Relaxed structures from a DFT study of B on Si's site next to interstitial C in SiC (P63mc); 4H polytype, on the Si site with 4 C at 1.88 to 1.89 Å

They can include metastable forms, forms that only their symmetry keeps from distorting, and reference structures, such as a clean host or a free molecule. Many lattices were held, and may come from another functional. Learned potentials proposed many of the starting structures, and made any amorphous part.

A supercell with the defect (1 B, 81 C and 79 Si atoms, charge -1), relaxed in r2SCAN:
161
Lattice="-6.1558 10.6622 0 7.6948 -2.6655 -10.0772 -12.3116 -5.3311 0" pbc="T T T"
Si -3.085 -5.324 -10.075
Si 1.548 -2.682 -10.073
Si -9.224 0.005 -10.074
Si -0.016 -5.317 -10.039
Si -7.717 2.678 -10.042
B -5.001 2.893 -9.622
C -6.162 -5.33 -8.192
C -3.09 -5.319 -8.186
C -7.691 -2.656 -8.191
C -4.624 -2.655 -8.192
C 1.535 -2.658 -8.182
C 4.605 -2.674 -8.192
C -1.548 -2.643 -8.186
C -9.24 0.001 -8.185
C -6.155 0.039 -8.186
C -3.095 0.003 -8.204
C 0 0.004 -8.191
C 3.08 0.004 -8.189
C -10.793 2.667 -8.189
C -7.748 2.674 -8.161
C -1.543 2.681 -8.202
C 1.539 2.663 -8.187
C -3.107 5.312 -8.184
C -0.009 5.329 -8.191
C -6.187 5.381 -8.157
C -4.796 2.777 -8.066
Si -3.157 1.826 -7.719
Si -4.626 -6.216 -7.561
Si -6.158 -3.548 -7.563
Si -3.084 -3.538 -7.561
Si -7.69 -0.879 -7.56
Si -4.621 -0.871 -7.566
Si -1.557 -0.864 -7.563
Si 1.539 -0.881 -7.553
Si 4.611 -0.892 -7.562
Si -9.263 1.777 -7.55
Si -0.017 1.784 -7.564
Si 3.08 1.782 -7.557
Si -1.553 4.438 -7.563
Si 1.532 4.439 -7.56
Si -3.09 7.099 -7.563
Si -0.013 7.103 -7.562
Si -0.018 -3.521 -7.544
Si -6.229 1.798 -7.492
Si -7.711 4.456 -7.545
Si -4.671 4.503 -7.486
C -7.697 -6.219 -5.668
C -9.233 -3.553 -5.657
C -6.156 -3.553 -5.669
C -3.079 -3.549 -5.667
C -10.775 -0.89 -5.663
C -7.694 -0.897 -5.656
C -4.623 -0.881 -5.672
C -1.545 -0.877 -5.666
C 1.544 -0.88 -5.652
C -12.316 1.776 -5.669
C -9.238 1.769 -5.663
C -3.1 1.793 -5.719
C -0.007 1.781 -5.667
C -10.773 4.442 -5.67
C -7.69 4.442 -5.658
C -1.545 4.449 -5.663
C -3.084 7.111 -5.667
C -6.177 1.766 -5.62
C -4.621 4.473 -5.612
C -6.162 7.125 -5.649
Si -3.086 0.027 -5.064
Si -10.768 2.66 -5.051
Si -1.563 2.662 -5.064
Si -9.224 -5.325 -5.021
Si -6.157 -5.329 -5.047
Si -7.692 -2.676 -5.022
Si -4.617 -2.656 -5.05
Si -1.545 -2.653 -5.035
Si -9.233 -0.006 -5.036
Si -6.158 -0.008 -5.023
Si -0.003 0.006 -5.039
Si -7.701 2.663 -5.026
Si -4.616 2.667 -5.046
Si 1.534 2.665 -5.038
Si -9.228 5.33 -5.049
Si -6.161 5.346 -5.017
Si -3.074 5.342 -5.021
Si -0.003 5.33 -5.04
Si -4.616 8.004 -5.032
Si -1.543 7.996 -5.049
C -4.614 -2.669 -3.169
C -12.304 0.001 -3.151
C -9.222 -0.012 -3.15
C -3.076 -0.003 -3.16
C -13.848 2.666 -3.168
C -10.748 2.652 -3.181
C -7.68 2.655 -3.151
C -1.539 2.662 -3.161
C -12.299 5.323 -3.167
C -9.212 5.316 -3.177
C -9.211 -5.324 -3.12
C -10.769 -2.668 -3.148
C -7.687 -2.691 -3.12
C -6.148 -0.017 -3.137
C 0.005 -0.001 -3.148
C -4.608 2.662 -3.149
C -6.149 5.332 -3.136
C -3.064 5.338 -3.135
C -7.693 7.994 -3.147
C -4.609 8 -3.142
Si -12.285 3.541 -2.571
Si -10.75 6.204 -2.569
Si -10.766 -4.444 -2.51
Si -12.312 -1.778 -2.523
Si -9.225 -1.787 -2.509
Si -6.15 -1.794 -2.506
Si -3.081 -1.787 -2.525
Si -13.834 0.901 -2.515
Si -10.757 0.884 -2.514
Si -7.684 0.877 -2.515
Si -4.61 0.883 -2.519
Si -1.54 0.886 -2.525
Si -9.213 3.541 -2.53
Si -6.144 3.549 -2.517
Si -15.378 3.559 -2.509
Si -3.07 3.554 -2.52
Si -7.689 6.212 -2.507
Si -4.607 6.222 -2.51
Si -6.154 8.883 -2.515
Si -7.647 -4.47 -2.438
C -9.167 3.515 -0.653
C -12.2 3.556 -0.732
C -10.722 6.119 -0.728
C -10.785 -4.437 -0.617
C -12.316 -1.771 -0.626
C -9.236 -1.779 -0.616
C -6.16 -1.799 -0.612
C -13.818 0.938 -0.62
C -10.744 0.882 -0.626
C -7.675 0.87 -0.622
C -4.61 0.881 -0.622
C -1.55 0.876 -0.627
C -6.13 3.548 -0.623
C -15.38 3.574 -0.615
C -3.063 3.567 -0.624
C -7.673 6.198 -0.621
C -4.598 6.225 -0.618
C -9.258 8.838 -0.626
C -6.158 8.88 -0.621
C -13.831 6.211 -0.488
C -11.523 4.869 -0.129
Si -15.364 0.024 -0.002
Si -12.291 0.02 -0.005
Si -9.229 0.002 0
Si -3.089 -0.03 -0.004
Si -0.01 -0.005 0
Si -7.665 2.649 -0.008
Si -13.794 2.741 -0.01
Si -10.733 2.705 -0.009
Si -4.601 2.666 -0.001
Si -1.538 2.663 -0.004
Si -9.247 5.276 -0.007
Si -6.142 5.328 -0.001
Si -10.807 7.907 -0.009
Si -7.699 7.968 -0.004
